Relaxed crystal structures

Ta7Ni6 (R-3m), relaxed in PBE:
{"group": "R-3m", "cell": {"a": 4.93, "c": 27.005}, "sites": [["Ta", "3a", 0, 0, 0], ["Ta", "6c", 0, 0, 0.164], ["Ta", "6c", 0, 0, 0.3456], ["Ta", "6c", 0, 0, 0.4509], ["Ni", "18h", 0.8363, 0.1637, 0.255]]}

Ta3Ni (Pm-3n), relaxed in PBE:
{"group": "Pm-3n", "cell": {"a": 5.096}, "sites": [["Ni", "2a", 0, 0, 0], ["Ta", "6c", 0.25, 0, 0.5]]}

Ta4Ni (I4/m), relaxed in PBE:
{"group": "I4/m", "cell": {"a": 7.138, "c": 3.327}, "sites": [["Ni", "2a", 0, 0, 0], ["Ta", "8h", 0.2952, 0.0934, 0.5]]}

Ta3Ni (I-4), relaxed in PBE:
{"group": "I-4", "cell": {"a": 10.23, "c": 5.085}, "sites": [["Ta", "8g", 0.0857, 0.1032, 0.2224], ["Ta", "8g", 0.3572, 0.0209, 0.9769], ["Ta", "8g", 0.1811, 0.2111, 0.7363], ["Ni", "8g", 0.2973, 0.0362, 0.4753]]}

Ta2Ni (I4/mmm), relaxed in PBE:
{"group": "I4/mmm", "cell": {"a": 3.226, "c": 9.204}, "sites": [["Ni", "2a", 0, 0, 0], ["Ta", "4e", 0, 0, 0.3407]]}

Ta2Ni (I4/mmm), no spin, relaxed in PBE:
{"group": "I4/mmm", "cell": {"a": 2.807, "c": 11.992}, "sites": [["Ni", "2a", 0, 0, 0], ["Ta", "4e", 0, 0, 0.3465]]}

Ta2Ni (P6222), relaxed in PBE:
{"group": "P6_222", "cell": {"a": 4.953, "c": 13.354}, "sites": [["Ni", "3b", 0, 0, 0.5], ["Ni", "3d", 0.5, 0, 0.5], ["Ta", "6f", 0.5, 0, 0.1051], ["Ta", "6i", 0.1702, 0.3404, 0]]}

Ta7Ni (Pm-3), relaxed in PBE:
{"group": "Pm-3", "cell": {"a": 5.207}, "sites": [["Ni", "1a", 0, 0, 0], ["Ta", "1b", 0.5, 0.5, 0.5], ["Ta", "6f", 0.248, 0, 0.5]]}

Ta (Pm-3n), no spin, relaxed in PBE:
{"group": "Pm-3n", "cell": {"a": 5.311}, "sites": [["Ta", "2a", 0, 0, 0], ["Ta", "6c", 0.25, 0, 0.5]]}
